Relaxed structures: amorphous SiO2/HfO2 with an oxide layer of 50% Ga and 50% Ho

Each slab has the added oxide between SiO2 below and HfO2 above. Learned potentials melted, quenched and relaxed it. DFT then relaxed only its middle, for up to 12 steps.

A slab (Ga4Hf24Ho4O108Si24), relaxed in r2SCAN:
164
Lattice="10.5 0 0 0 10.5 0 0 0 29" pbc="T T F"
O 7.549 8.555 5.229
O 9.002 6.321 5.41
O 10.416 8.448 5.366
O 5.518 10.246 5.573
O 6.22 2.295 5.761
Si 8.935 7.883 5.77
O 3.552 1.296 5.87
O 8.865 1.651 5.954
O 2.024 6.709 6.023
O 2.268 9.375 5.982
O 0.997 1.225 6.099
O 8.237 4.099 6.22
O 0.493 4.634 6.169
Si 5.123 1.172 6.251
Si 1.264 8.144 6.269
Si 6.49 9.203 6.308
Si 9.44 5.14 6.438
Si 2.34 0.419 6.505
Si 7.66 2.62 6.472
Si 10.136 1.412 6.924
Si 1.809 5.321 6.889
O 3.163 4.462 7.191
O 5.609 8.139 7.163
O 8.773 8.165 7.378
O 7.305 10.165 7.356
O 9.89 0.076 7.802
O 0.75 8.021 7.818
O 5.156 1.197 7.888
O 9.471 5.821 7.916
O 10.246 2.674 7.952
O 2.434 0.303 8.114
O 7.465 2.416 8.077
Si 8.641 9.618 8.081
O 1.423 5.681 8.442
O 5.323 3.706 8.589
Si 4.047 4.688 8.583
O 4.529 6.225 8.595
Si 0.167 6.698 8.615
Si 5.025 7.752 8.639
Si 6.013 2.256 8.785
O 3.753 8.69 9.056
Si 9.533 2.732 9.413
Si 2.812 9.941 9.435
O 8.402 9.474 9.638
O 6.266 7.861 9.691
O 3.221 4.492 9.933
O 10.128 7.072 10.046
O 9.488 4.157 10.079
O 1.584 9.257 10.236
O 6.162 1.808 10.3
O 3.553 0.47 10.429
O 9.37 1.576 10.47
Si 7.297 8.739 10.578
O 2.443 6.901 11.117
Si 2.643 5.267 11.251
O 6.449 9.867 11.309
O 1.159 4.584 11.434
Si 10.095 4.465 11.633
Si 9.685 7.303 11.598
O 8.197 7.933 11.642
Si 1.878 8.362 11.608
Si 6.222 0.913 11.682
Si 3.337 0.43 12.063
Si 9.152 1.644 12.224
O 9.483 5.818 12.224
O 0.386 8.143 12.261
O 7.532 1.504 12.43
O 2.938 9.334 12.405
O 9.611 3.208 12.511
O 3.579 4.902 12.457
O 4.875 0.857 12.591
O 2.257 1.429 12.587
O 10 0.682 13.101
Ga 2.971 5.263 14.132
O 2.163 6.858 14.28
Ho 1.186 1.821 14.395
O 1.932 3.81 14.821
O 4.391 4.898 15.269
O 7.82 6.362 15.327
O 4.614 8.216 15.293
O 3.263 1.541 15.432
O 9.68 2.2 15.434
O 6.902 9.304 15.625
Ho 4.861 0.011 15.729
Ga 2.888 7.704 15.689
Ho 8.473 0.344 15.874
O 6.464 1.577 16.008
Hf 3.537 3.375 16.13
Ho 8.879 4.067 16.076
Hf 6.324 7.517 16.072
Ga 9.234 7.24 16.237
O 9.854 8.977 16.23
O 2.283 9.405 16.182
O 10.285 5.723 16.35
O 2.676 6.688 17.305
Hf 0.957 9.291 17.612
O 2.151 3.629 17.684
O 7.555 3.717 17.737
O 4.879 0.414 17.833
O 0.121 0.624 17.841
O 4.748 3.389 17.802
O 5.266 7.399 17.835
O 8.002 7.399 17.758
O 7.833 0.441 17.884
O 10.165 3.717 17.984
Hf 1.019 5.448 18.022
Hf 6.4 2 18.053
O 0.361 7.421 18.154
Ga 0.85 2.232 18.472
O 2.608 9.095 18.967
Hf 3.593 7.163 19.142
O 2.504 1.771 19.323
Hf 3.595 3.547 19.418
Hf 6.537 7.373 19.407
Hf 3.86 0.129 19.48
Hf 8.946 0.333 19.506
Hf 8.695 3.911 19.481
O 2.575 5.42 19.499
Hf 9.351 7.422 19.479
O 7.713 2.114 19.729
O 10.357 5.539 19.818
O 7.845 5.825 19.758
O 7.846 8.899 19.835
O 10.356 9.247 19.844
O 5.01 2.029 19.938
O 5.103 5.904 19.939
O 10.239 2.092 19.974
O 5.032 8.904 19.968
O 3.868 0.339 21.584
O 9.118 0.338 21.576
O 3.863 3.842 21.587
O 9.115 3.846 21.577
O 3.864 7.339 21.586
O 9.115 7.338 21.576
O 1.145 0.334 21.775
O 6.392 0.337 21.777
O 1.143 3.834 21.778
O 6.389 3.838 21.781
O 1.143 7.334 21.78
O 6.391 7.337 21.782
Hf 0.033 2.083 22.06
Hf 5.28 2.086 22.07
Hf 0.029 5.584 22.063
Hf 5.277 5.588 22.072
Hf 0.032 9.083 22.061
Hf 5.281 9.087 22.07
Hf 2.615 0.333 23.168
Hf 7.869 0.335 23.162
Hf 2.613 3.833 23.171
Hf 7.867 3.837 23.164
Hf 2.615 7.333 23.171
Hf 7.868 7.335 23.165
O 3.91 2.087 23.542
O 9.162 2.089 23.53
O 3.908 5.588 23.545
O 9.161 5.589 23.538
O 3.91 9.086 23.541
O 9.163 9.085 23.533
O 1.468 2.082 23.592
O 6.723 2.086 23.591
O 1.467 5.582 23.593
O 6.721 5.587 23.595
O 1.468 9.085 23.592
O 6.722 9.088 23.593

A slab (Ga4Hf24Ho4O108Si24), relaxed in r2SCAN:
164
Lattice="10.5 0 0 0 10.5 0 0 0 28" pbc="T T F"
O 5.884 4.93 5.018
O 6.747 2.186 5.104
O 7.482 9.965 5.17
O 4.007 6.961 5.303
O 6.456 7.503 5.316
O 4.28 2.982 5.467
O 2.08 8.963 5.511
O 2.395 1.121 5.586
O 1.597 6.34 5.64
Si 5.82 3.424 5.674
O 1.711 3.65 5.67
Si 5.43 6.338 5.746
Si 7.099 0.85 5.971
Si 2.645 7.499 5.992
O 8.898 7.745 6.029
Si 7.484 8.54 5.982
Si 2.865 2.581 6.107
O 9.919 5.189 6.09
Si 1.023 4.974 6.281
Si 1.762 10.338 6.341
O 0.201 0.15 6.67
O 5.765 0.5 6.87
Si 9.241 6.435 6.919
O 8.332 1.097 6.991
O 6.34 3.605 7.215
O 5.428 6.012 7.361
O 7.07 8.876 7.53
O 7.943 5.783 7.61
O 2.886 7.628 7.597
O 3.097 2.569 7.707
Si 9.657 0.679 7.801
O 2.472 10.2 7.785
O 1.308 4.886 7.883
Si 6.574 5.019 7.998
O 10.321 6.966 8.04
Si 6.027 9.979 8.121
Si 3.154 8.936 8.519
O 10.076 2.051 8.595
O 4.735 9.194 8.649
Si 0.487 5.763 8.973
O 9.348 10.107 8.985
Si 3.151 2.747 9.313
O 6.772 0.034 9.433
O 10.031 4.579 9.602
O 6.502 4.878 9.582
Si 0.038 3.03 9.833
O 3.987 4.082 9.791
O 1.662 2.905 9.892
O 2.406 8.792 9.92
O 3.876 1.464 10
O 1.339 6.414 10.139
Si 8.143 10.02 10.137
Si 5.17 4.838 10.559
O 8.211 8.529 10.828
Si 1.559 7.819 10.933
O 0.174 8.667 11.14
O 5.097 6.315 11.163
O 8.457 0.61 11.268
O 10.06 2.498 11.269
Si 4.043 0.78 11.491
O 4.496 9.788 11.535
Ho 0.258 0.366 11.658
O 5.969 3.961 11.763
O 2.54 1.048 12.182
Ho 7.189 6.054 12.157
Si 9.228 8.282 12.213
O 2.335 7.604 12.276
O 5.021 1.712 12.42
O 9.85 6.701 12.376
Ho 8.127 2.363 12.587
Ho 4.354 7.999 12.739
O 8.692 4.496 12.797
Si 5.156 3.21 13.033
O 9.581 9.623 13.059
O 3.822 4.076 13.157
O 7.863 7.816 13.152
Si 9.822 5.484 13.48
O 0.67 0.882 13.69
O 5.866 6.345 13.796
Si 2.275 0.996 13.852
O 0.706 4.763 13.966
O 6.325 3.067 14.135
O 5.613 9.103 14.287
Ga 2.406 4.12 14.356
O 3.205 10.319 14.387
O 8.507 1.519 14.491
O 3.504 7.293 14.722
O 2.493 2.324 14.758
O 9.152 5.957 14.899
Hf 6.96 7.882 15.032
Hf 9.887 10.357 15.044
O 0.617 8.8 15.093
Ga 4.733 5.972 15.285
Ga 7.255 2.319 15.697
O 8.268 9.301 15.696
O 3.343 4.873 15.75
Hf 2.087 7.947 15.935
Hf 4.639 10.061 15.889
O 0.645 0.701 16.383
Hf 9.971 4.856 16.385
O 6.176 6.376 16.359
O 6.321 0.895 16.584
O 8.585 3.39 16.583
O 1.144 3.796 16.706
O 0.924 6.501 16.843
O 5.941 8.72 16.767
O 3.801 1.161 16.915
O 3.243 9.137 16.897
O 6.125 3.549 17.006
Hf 1.934 1.955 17.108
Hf 7.632 9.695 17.687
Hf 2.542 5.085 17.782
O 3.814 6.587 17.875
O 9.006 0.517 18.02
Hf 5.085 2.257 18.017
O 8.715 8.056 18.016
O 9.224 5.342 18.126
O 3.396 3.34 18.193
Hf 5.634 7.191 18.317
Hf 7.643 3.954 18.418
Hf 10.342 7.181 18.669
Ga 0.079 0.18 18.805
O 1.235 1.629 18.919
O 0.803 8.951 18.9
O 6.571 5.512 19.004
O 6.786 2.205 19.084
O 1.249 5.615 19.141
O 6.41 8.923 19.114
O 5.14 0.235 20.718
O 10.388 0.237 20.716
O 5.135 3.724 20.72
O 10.385 3.725 20.727
O 5.138 7.225 20.714
O 10.387 7.223 20.716
O 2.413 0.228 20.907
O 7.663 0.231 20.915
O 2.409 3.724 20.92
O 7.66 3.728 20.923
O 2.409 7.221 20.905
O 7.66 7.229 20.911
Hf 1.293 1.975 21.206
Hf 6.545 1.979 21.208
Hf 1.293 5.472 21.205
Hf 6.545 5.477 21.203
Hf 1.297 8.975 21.193
Hf 6.548 8.979 21.201
Hf 3.879 0.224 22.298
Hf 9.132 0.229 22.301
Hf 3.88 3.723 22.303
Hf 9.129 3.727 22.309
Hf 3.878 7.222 22.293
Hf 9.129 7.228 22.298
O 2.729 1.97 22.732
O 5.169 1.976 22.677
O 7.981 1.977 22.737
O 10.421 1.974 22.68
O 2.73 5.477 22.729
O 5.169 5.476 22.67
O 7.979 5.483 22.731
O 10.419 5.479 22.677
O 2.73 8.973 22.718
O 5.168 8.976 22.665
O 7.982 8.978 22.729
O 10.421 8.979 22.66

A slab (Ga4Hf24Ho4O108Si24), relaxed in r2SCAN:
164
Lattice="10.5 0 0 0 10.5 0 0 0 29" pbc="T T F"
O 0.84 8.941 5.269
O 9.098 7.178 5.511
O 3.725 9.862 5.532
O 5.346 7.885 5.588
O 6.382 10.398 5.723
O 1.665 0.791 5.835
O 8.989 4.465 5.773
O 8.192 1.866 5.928
O 2.261 3.598 6
O 4.191 5.452 5.964
O 6.791 5.821 5.988
Si 9.937 8.491 6.048
Si 2.143 9.735 5.973
O 8.937 9.77 6.137
Si 5.168 9.394 6.155
Si 8.383 5.905 6.258
Si 7.77 0.373 6.436
Si 5.375 6.476 6.386
Si 1.586 2.216 6.598
Si 9.028 3.075 6.625
O 0.037 2.566 6.804
Si 2.922 4.879 6.792
O 1.899 6.135 7.031
O 2.336 8.826 7.334
O 10.449 7.977 7.502
Si 1.474 7.513 7.811
O 5.347 9.317 7.784
O 8.534 5.994 7.883
O 7.542 0.557 8.032
O 2.355 1.893 7.984
O 5.153 6.781 7.983
O 8.458 3.424 8.123
O 3.437 4.273 8.223
Si 5.214 8.133 8.899
Si 2.932 2.97 9.038
Si 8.52 4.809 8.993
O 9.727 0.827 9.401
O 1.61 7.18 9.384
Si 8.098 0.879 9.521
O 7.048 5.041 9.621
O 6.568 7.814 9.747
O 3.854 2.046 10.024
O 1.767 3.53 10.05
O 4.09 8.501 9.974
O 9.573 4.916 10.194
O 7.581 2.258 10.261
O 1.66 0.543 10.371
O 0.071 8.995 10.418
Si 0.136 0.098 10.533
Si 6.733 6.38 10.475
O 7.754 10.29 10.728
Si 1.02 7.733 10.792
O 5.274 5.946 11.041
Si 2.964 1.164 11.102
O 7.941 6.538 11.545
Si 3.781 8.817 11.544
O 0.134 6.686 11.626
Si 1.922 3.657 11.666
Si 9.327 5.534 11.747
O 2.262 8.225 11.749
O 3.797 10.455 11.724
Si 7.31 2.837 11.758
O 5.76 3.375 11.909
O 3.253 4.583 11.948
O 9.954 0.473 11.986
Si 4.85 4.751 12.023
Si 8.375 0.119 12.213
O 2.392 2.183 12.23
O 8.229 4.091 12.244
O 0.633 4.237 12.402
O 4.821 8.347 12.653
O 7.58 1.486 12.756
O 8.202 9.431 13.322
O 5.197 5.337 13.493
O 9.299 5.928 13.454
Ga 9.105 7.801 14.048
Ho 7.295 5.172 14.242
Ho 0.862 5.441 14.209
Ho 6.032 8.841 14.286
O 2.718 6.48 14.763
O 7.511 7.333 14.831
O 0.256 7.822 14.818
O 2.625 3.876 14.914
Ga 3.985 5.192 14.918
O 7.833 3.309 14.987
O 5.948 0.407 15.422
Hf 7.565 1.632 15.694
Ho 2.187 8.224 15.745
O 3.023 0.636 15.751
O 5.431 4.519 15.831
O 4.747 7.965 15.761
Ga 2.679 2.41 15.896
O 10.406 4.556 15.861
O 9.295 0.821 16.218
Hf 4.581 0.438 17.011
O 4.036 2.555 17.322
O 6.714 2.336 17.449
O 1.425 2.442 17.42
O 3.441 9.209 17.405
O 1.363 6.493 17.538
O 3.949 5.869 17.583
Hf 0.16 4.325 17.695
O 6.492 6.111 17.675
Hf 5.04 7.678 17.687
O 0.789 9.413 17.729
O 6.079 9.52 17.737
Hf 10.437 0.862 17.811
Hf 5.33 4.263 17.763
O 9.485 2.818 18.33
Ga 0.01 7.603 18.274
O 9.517 5.708 18.557
O 8.775 8.078 18.643
O 8.88 0.475 18.995
O 3.697 0.662 18.998
Hf 2.747 2.479 19.144
Hf 7.745 2.312 19.188
Hf 2.674 6.001 19.157
Hf 7.731 6.205 19.179
Hf 2.433 9.485 19.154
Hf 7.442 9.546 19.193
O 3.92 4.145 19.365
O 3.709 7.759 19.357
O 6.814 4.22 19.47
O 1.369 4.272 19.506
O 1.226 0.82 19.615
O 6.482 0.807 19.742
O 1.169 7.746 19.743
O 6.451 7.765 19.698
O 2.425 2.507 21.317
O 7.674 2.518 21.308
O 2.427 6.013 21.315
O 7.677 6.004 21.308
O 2.423 9.509 21.316
O 7.671 9.506 21.308
O 5.147 2.511 21.503
O 10.4 2.512 21.503
O 5.15 6.01 21.501
O 10.402 6.012 21.508
O 5.146 9.511 21.504
O 10.397 9.511 21.502
Hf 1.017 0.761 21.799
Hf 6.263 0.761 21.791
Hf 1.019 4.261 21.799
Hf 6.27 4.261 21.794
Hf 1.019 7.762 21.8
Hf 6.266 7.761 21.79
Hf 3.685 2.509 22.899
Hf 8.932 2.51 22.892
Hf 3.687 6.009 22.897
Hf 8.932 6.008 22.894
Hf 3.682 9.509 22.899
Hf 8.93 9.509 22.891
O 2.391 0.759 23.27
O 4.833 0.761 23.323
O 7.64 0.762 23.256
O 10.08 0.76 23.32
O 2.396 4.262 23.269
O 4.838 4.26 23.321
O 7.643 4.263 23.269
O 10.085 4.259 23.322
O 2.393 7.762 23.272
O 4.836 7.759 23.32
O 7.641 7.758 23.26
O 10.082 7.762 23.324

A slab (Ga4Hf24Ho4O108Si24), relaxed in r2SCAN:
164
Lattice="10.5 0 0 0 10.5 0 0 0 29" pbc="T T F"
O 9.739 0.756 5.253
O 1.187 9.284 5.382
O 9.006 8.667 5.58
O 8.738 3.546 5.679
O 8.251 6.157 5.664
Si 10.173 9.781 5.839
O 2.245 6.961 6.039
O 3.973 8.956 5.981
O 6.047 0.08 6.097
Si 9.345 2.083 6.163
O 5.645 2.652 6.189
O 3.972 4.904 6.188
O 6.487 8.022 6.25
Si 2.411 8.58 6.254
Si 8.047 7.609 6.377
Si 8.325 4.835 6.601
O 3.032 2.526 6.707
Si 5.438 9.182 6.657
O 0.265 2.458 6.829
Si 4.377 3.445 6.821
Si 6.451 1.424 6.901
O 8.058 1.578 7.023
Si 2.793 5.747 6.968
O 1.712 4.614 7.439
O 6.914 4.845 7.448
Si 1.647 2.975 7.462
O 10.213 9.863 7.46
O 9.506 5.06 7.713
O 2.159 9.079 7.79
O 8.411 7.379 7.986
O 3.34 6.514 8.28
O 5.422 9.258 8.3
O 5.941 1.275 8.434
O 4.755 3.789 8.381
O 0.404 7.352 8.383
Si 0.667 8.96 8.403
Si 9.608 6.411 8.612
Si 6.05 4.673 8.829
O 1.731 2.239 8.891
O 5.665 6.145 9.375
Si 5.544 10.498 9.36
Si 4.126 6.549 9.694
O 6.872 3.878 9.957
O 0.559 9.458 9.953
O 9.379 5.868 10.12
O 10.143 3.231 10.161
Si 1.137 2.554 10.334
O 4.446 0.705 10.398
O 3.955 7.943 10.528
O 3.574 5.429 10.686
O 6.507 10.137 10.664
O 2.045 3.683 10.967
Si 9.676 4.532 11
O 1.149 1.214 11.212
Si 0.941 10.111 11.4
Si 6.911 3.514 11.519
Si 5.593 0.667 11.617
Si 2.271 5.163 11.685
O 6.582 1.973 11.797
Si 3.12 8.032 11.941
O 8.426 4.008 11.957
O 2.014 6.812 12.003
O 2.362 9.47 11.955
O 0.346 4.98 12.064
O 5.761 4.322 12.345
O 0.062 9.981 12.737
O 4.923 0.36 13.031
O 2.994 4.628 13.067
O 4.038 7.97 13.284
Si 4.545 4.329 13.391
O 8.119 6.097 13.697
Ho 9.883 5.098 14.032
O 4.875 5.616 14.347
O 4.49 3.038 14.383
Ho 1.22 10.322 14.487
Ga 4.63 1.139 14.643
Ga 6.699 6.045 14.652
O 1.177 3.678 14.805
Hf 4.058 7.382 15.161
O 2.116 8.502 15.181
O 9.058 3.474 15.339
O 2.884 1.045 15.448
Ga 0.183 2.569 15.743
O 5.984 7.364 15.719
O 5.955 0.82 15.791
O 10.173 0.827 15.781
O 10.103 6.311 15.849
O 6.64 4.535 15.887
O 2.676 5.996 15.915
Ga 1.173 7.138 15.866
Ho 3.03 3.641 15.952
Si 7.882 3.682 16.41
O 7.76 2.316 17.298
O 1.255 2.41 17.345
O 4.311 2.245 17.523
O 4.185 7.488 17.533
Hf 6.118 0.841 17.715
O 8.36 4.655 17.665
O 4.23 4.801 17.708
Ho 6.148 6.243 17.706
O 1.049 7.466 17.713
O 8.092 7.297 17.755
O 0.985 10.213 17.765
O 4.4 10.165 17.756
O 7.953 10.191 17.762
Hf 9.674 0.71 17.856
Hf 2.751 0.887 17.919
O 1.038 4.938 17.875
Hf 9.771 6.223 18.074
Hf 2.73 6.176 18.22
O 9.71 2.324 19.097
Hf 0.973 3.493 19.246
Hf 4.479 3.455 19.233
Hf 7.908 8.708 19.239
Hf 4.467 8.777 19.247
O 6.216 2.286 19.303
Hf 7.904 3.458 19.33
Hf 0.998 8.822 19.307
O 2.674 2.309 19.437
O 6.14 7.626 19.374
O 9.796 7.627 19.542
O 6.277 4.799 19.605
O 2.718 7.609 19.645
O 9.695 4.855 19.741
O 6.2 10.103 19.661
O 9.739 10.137 19.66
O 2.706 10.158 19.68
O 2.746 4.83 19.779
O 0.953 3.714 21.373
O 4.478 3.715 21.375
O 7.966 3.712 21.379
O 0.968 8.965 21.371
O 4.488 8.967 21.368
O 7.978 8.964 21.373
O 0.969 0.993 21.564
O 4.473 0.994 21.562
O 7.972 0.994 21.571
O 0.97 6.24 21.571
O 4.476 6.242 21.572
O 7.972 6.243 21.577
Hf 2.722 10.383 21.848
Hf 2.721 5.134 21.856
Hf 6.224 5.129 21.864
Hf 9.718 5.128 21.862
Hf 6.224 10.379 21.852
Hf 9.72 10.379 21.855
Hf 0.965 2.466 22.956
Hf 4.47 2.465 22.957
Hf 7.968 2.466 22.964
Hf 0.974 7.718 22.957
Hf 4.479 7.72 22.956
Hf 7.976 7.72 22.963
O 2.712 3.764 23.323
O 6.218 3.762 23.341
O 9.711 3.763 23.339
O 2.729 9.018 23.32
O 6.229 9.016 23.332
O 9.725 9.015 23.334
O 2.719 1.325 23.374
O 6.215 1.319 23.38
O 9.721 1.32 23.382
O 2.725 6.578 23.38
O 6.223 6.574 23.388
O 9.727 6.572 23.386

A slab (Ga4Hf24Ho4O108Si24), relaxed in r2SCAN:
164
Lattice="10.5 0 0 0 10.5 0 0 0 29" pbc="T T F"
O 8.508 2.124 5.41
O 8 7.351 5.421
O 0.157 7.94 5.378
O 2.84 7.321 5.461
O 0.565 1.267 5.565
O 5.884 2.443 5.65
O 5.411 6.386 5.625
O 2.162 9.77 5.575
O 3.276 1.653 5.781
O 7.429 4.682 5.779
O 9.048 9.944 5.776
Si 9.534 1 6.043
Si 1.643 8.293 5.958
Si 9.2 8.319 6.027
Si 7.337 3.072 6.084
Si 6.974 6.236 6.097
Si 1.981 0.748 6.19
Si 3.934 6.487 6.32
O 3.195 5.057 6.545
Si 4.66 1.943 6.6
O 4.979 0.571 7.415
O 9.583 1.3 7.647
O 9.196 7.953 7.63
O 1.437 8.235 7.555
O 7.467 2.858 7.692
O 4.41 3.12 7.689
O 7.012 6.582 7.698
O 1.915 0.639 7.836
Si 3.121 4.091 7.833
O 4.149 7.168 7.761
O 1.792 3.168 7.965
O 7.395 0.229 8.262
Si 8.22 1.629 8.45
Si 5.835 0.018 8.668
Si 8.152 7.243 8.658
Si 1.863 1.843 8.927
O 5.446 9.02 9.005
O 3.263 4.94 9.176
Si 4.435 7.807 9.165
Si 1.44 8.51 9.161
O 8.508 5.95 9.643
O 3.004 8.348 9.676
O 5.608 1.112 9.848
O 0.638 7.25 9.815
O 7.788 8.338 9.768
O 3.164 2.007 9.899
O 0.673 1.661 9.966
O 8.259 2.068 9.964
O 1.161 9.766 10.131
O 4.826 6.707 10.279
Si 3.747 5.504 10.593
O 9.315 10.274 10.591
Si 4.298 1.304 10.777
Si 0.221 0.497 11.077
Si 8.233 9.22 11.053
Si 8.569 5.516 11.214
O 2.409 6.041 11.318
Si 0.881 6.603 11.294
O 4.027 10.401 11.417
Si 8.569 2.313 11.509
O 4.466 4.439 11.507
O 8.445 3.928 11.611
O 10.145 5.663 11.633
O 6.822 9.774 11.667
O 9.946 1.714 12.009
Ho 2.766 8.852 11.995
O 4.826 2.081 12.166
O 7.46 6.063 12.259
O 8.745 8.342 12.294
O 0.967 7.655 12.5
O 0.97 10.399 12.485
O 7.451 1.949 12.649
Ga 6.137 0.66 12.73
Si 4.394 3.582 12.89
O 4.52 8.011 12.978
Ho 6.663 7.951 13.163
O 2.899 3.462 13.437
Ho 7.605 4.068 13.83
O 5.517 4.044 13.895
Ho 9.887 7.621 14.014
O 2.78 9.899 14.017
O 5.845 10.162 14.188
Si 1.251 10.448 14.153
O 9.171 5.554 14.451
Ga 4.346 9.149 14.456
O 1.19 1.373 14.819
Ga 2.297 2.795 15.018
O 0.412 9.328 14.998
O 7.85 8.193 15.084
O 8.021 3.179 15.69
Ga 10.32 5.212 15.776
O 0.708 6.847 15.813
O 4.255 8.018 15.815
O 0.9 3.728 15.936
O 3.706 2.571 16.158
Hf 7.746 8.604 16.978
Hf 0.598 8.322 17.13
O 6.019 9.828 17.429
O 9.531 9.814 17.367
Hf 7.761 3.431 17.549
O 6 4.574 17.523
O 9.559 4.744 17.49
O 9.242 7.378 17.547
O 6.315 7.311 17.599
Hf 4.527 8.387 17.642
O 2.485 9.235 17.607
Hf 4.445 3.182 17.824
Hf 0.627 3.285 17.925
O 2.548 4.152 17.914
O 6.357 2.094 18.126
O 9.274 2.246 18.361
O 1.154 1.439 18.457
O 1 6.905 18.669
O 4.028 1.504 18.919
O 4.121 6.829 18.851
Hf 9.656 0.39 19.03
Hf 2.521 0.118 19.092
Hf 5.923 0.443 19.096
Hf 6.126 5.888 19.107
Hf 9.405 6.058 19.15
Hf 2.529 5.653 19.191
O 7.827 4.511 19.482
O 7.8 10.131 19.502
O 0.678 4.441 19.618
O 4.381 4.421 19.64
O 4.353 9.568 19.553
O 0.723 9.665 19.618
O 7.768 6.996 19.652
O 2.542 0.36 21.24
O 6.039 0.367 21.236
O 9.536 0.363 21.237
O 2.541 5.612 21.241
O 6.038 5.618 21.238
O 9.539 5.612 21.236
O 2.539 3.083 21.432
O 6.038 3.09 21.431
O 9.54 3.086 21.433
O 2.538 8.332 21.434
O 6.039 8.34 21.437
O 9.539 8.335 21.427
Hf 0.79 4.199 21.722
Hf 4.288 4.203 21.722
Hf 7.789 4.204 21.719
Hf 0.789 9.449 21.719
Hf 4.287 9.452 21.724
Hf 7.79 9.454 21.72
Hf 2.538 1.613 22.824
Hf 6.038 1.617 22.821
Hf 9.537 1.614 22.822
Hf 2.538 6.863 22.826
Hf 6.038 6.867 22.825
Hf 9.538 6.865 22.819
O 0.787 0.319 23.191
O 4.29 0.321 23.197
O 7.789 0.322 23.195
O 4.288 2.763 23.248
O 7.787 2.764 23.246
O 0.788 5.569 23.193
O 4.29 5.571 23.197
O 7.789 5.572 23.193
O 0.786 8.012 23.248
O 7.792 8.014 23.247
O 0.788 2.761 23.251
O 4.286 8.012 23.252

A slab (Ga4Hf24Ho4O108Si24), relaxed in r2SCAN:
164
Lattice="10.5 0 0 0 10.5 0 0 0 29" pbc="T T F"
O 2.934 7.616 5.186
O 2.021 5.082 5.34
O 2.283 10.496 5.554
O 10.009 3.853 5.705
O 4.697 5.555 5.744
Si 3.159 6.142 5.87
O 1.854 2.555 5.96
O 7.084 4.106 5.961
Si 1.091 3.98 6.138
Si 2.674 8.983 6.068
O 6.705 0.15 6.319
Si 2.622 1.268 6.538
O 4.266 1.364 6.526
O 9.384 10.019 6.515
Si 8.585 3.684 6.551
Si 6.032 5.204 6.634
O 4.204 9.258 6.646
Si 5.177 0.056 6.925
O 8.49 2.088 6.895
O 6.965 6.523 6.888
O 1.292 8.655 6.9
Si 8.154 0.487 7.046
O 9.471 7.399 7.118
Si 10.236 8.835 7.311
O 2.877 6.383 7.457
O 1.141 4.42 7.704
O 8.774 4.814 7.732
Si 8.352 6.4 7.75
O 2.164 1.002 8.098
O 5.543 4.683 8.108
Si 2.068 5.465 8.521
O 5.476 10.496 8.488
O 8.065 0.122 8.624
O 10.206 9.215 8.891
O 8.016 6.852 9.245
O 3.185 4.59 9.315
Si 4.775 4.753 9.503
O 1.24 6.326 9.592
Si 2.447 0.816 9.716
Si 9.088 10.078 9.713
Si 5.311 0.321 10.037
O 3.97 1.229 10.108
O 2.237 9.774 10.132
O 5.124 6.173 10.208
O 9.644 0.832 10.546
O 5.317 3.605 10.498
O 6.6 1.071 10.682
O 1.514 1.707 10.745
Si 8.341 7.464 10.691
O 8.305 9.079 10.706
O 5.193 9.491 10.98
Si 0.78 6.464 11.148
O 9.787 7.031 11.147
Si 0.268 1.187 11.649
Si 5.694 6.454 11.687
O 7.21 6.964 11.706
Ga 2.015 9.249 11.838
O 0.739 5.055 11.93
O 1.692 7.48 12.037
Si 5.385 3.575 12.11
Si 6.86 1.161 12.28
O 4.752 7.559 12.371
O 0.595 10.311 12.513
O 6.698 2.737 12.636
O 5.669 5.102 12.592
Si 4.982 9.305 12.601
O 10.239 2.256 12.764
O 4.105 2.939 12.836
O 8.101 0.44 12.923
O 5.472 0.485 12.972
O 3.397 9.472 13.083
Ga 1.246 5.211 13.623
O 3.025 5.476 13.691
O 9.119 7.714 13.993
O 5.75 8.845 14.058
Ho 9.392 9.816 14.113
Si 9.997 2.569 14.337
Ho 3.746 7.456 14.334
Hf 4.403 1.678 14.403
O 0.556 3.784 14.703
O 2.638 1.311 14.907
O 8.535 2.929 14.969
Ga 4.021 4.707 14.996
O 0.763 6.45 15.016
O 5.27 6.073 15.238
O 10.308 1.26 15.314
O 5.2 3.353 15.267
Si 9.724 7.07 15.322
Ho 6.978 4.785 15.722
O 7.963 10.256 15.781
O 9.093 5.659 15.911
Hf 5.995 9.35 15.944
O 5.306 0.702 16.066
O 4.044 8.613 16.174
O 2.717 4.872 16.315
O 9.701 8.26 16.423
Hf 0.518 4.795 16.607
Hf 8.556 1.526 16.718
Ho 1.845 1.229 16.84
O 7.083 2.949 17.203
O 6.882 8.135 17.278
O 3.646 2.36 17.364
O 1.402 3.298 17.749
O 9.553 3.472 17.722
O 9.913 0.334 17.788
O 0.976 6.263 17.82
Hf 5.437 1.746 17.94
O 7.072 5.668 17.941
Hf 8.528 9.159 17.911
O 1.987 9.846 18.006
O 7.241 0.473 18.063
Hf 3.44 4.365 18.149
Hf 3.337 8.27 18.057
O 4.284 6.387 18.259
Ga 7.982 4.176 18.407
O 5.205 3.586 18.88
O 4.942 8.928 18.911
Hf 6.12 7.073 19.161
O 10.104 8.426 19.186
Hf 0.484 3.12 19.569
Hf 0.554 10.302 19.563
O 4.7 0.999 19.662
O 1.86 1.439 19.728
O 2.284 4.682 19.715
Hf 0.579 6.717 19.674
O 2.423 7.897 19.831
O 7.445 8.752 19.75
O 9.815 1.456 20.046
O 10.038 4.933 19.971
O 7.648 3.905 20.121
Hf 5.818 10.062 20.609
Hf 5.786 3.44 20.833
O 4.857 5.345 20.807
O 7.28 6.526 20.976
O 6.695 1.607 21.073
O 5.265 8.062 21.298
O 1.738 9.871 21.296
O 1.373 3.227 21.422
O 1.592 6.486 21.436
O 9.749 9.846 21.42
Hf 2.95 1.234 21.558
Hf 8.555 1.092 21.71
O 3.998 3.053 21.711
Hf 2.892 4.847 21.736
Hf 8.588 4.914 21.676
O 9.635 6.705 21.674
Hf 3.181 8.271 21.745
O 9.244 3.01 21.915
O 4.176 10.195 21.983
Hf 8.251 8.214 22.081
O 7.248 10.008 22.079
O 6.679 4.427 22.456
Hf 5.806 6.291 22.535
O 3.811 6.438 22.796
Hf 0.557 9.944 23.009
Hf 0.381 3.059 23.116
Hf 0.495 6.597 23.135
O 1.769 1.276 23.221
O 9.765 1.094 23.403
O 1.761 4.702 23.444
O 1.85 8.322 23.375
O 9.785 4.885 23.456
O 7.081 7.418 23.486
O 9.823 8.355 23.56
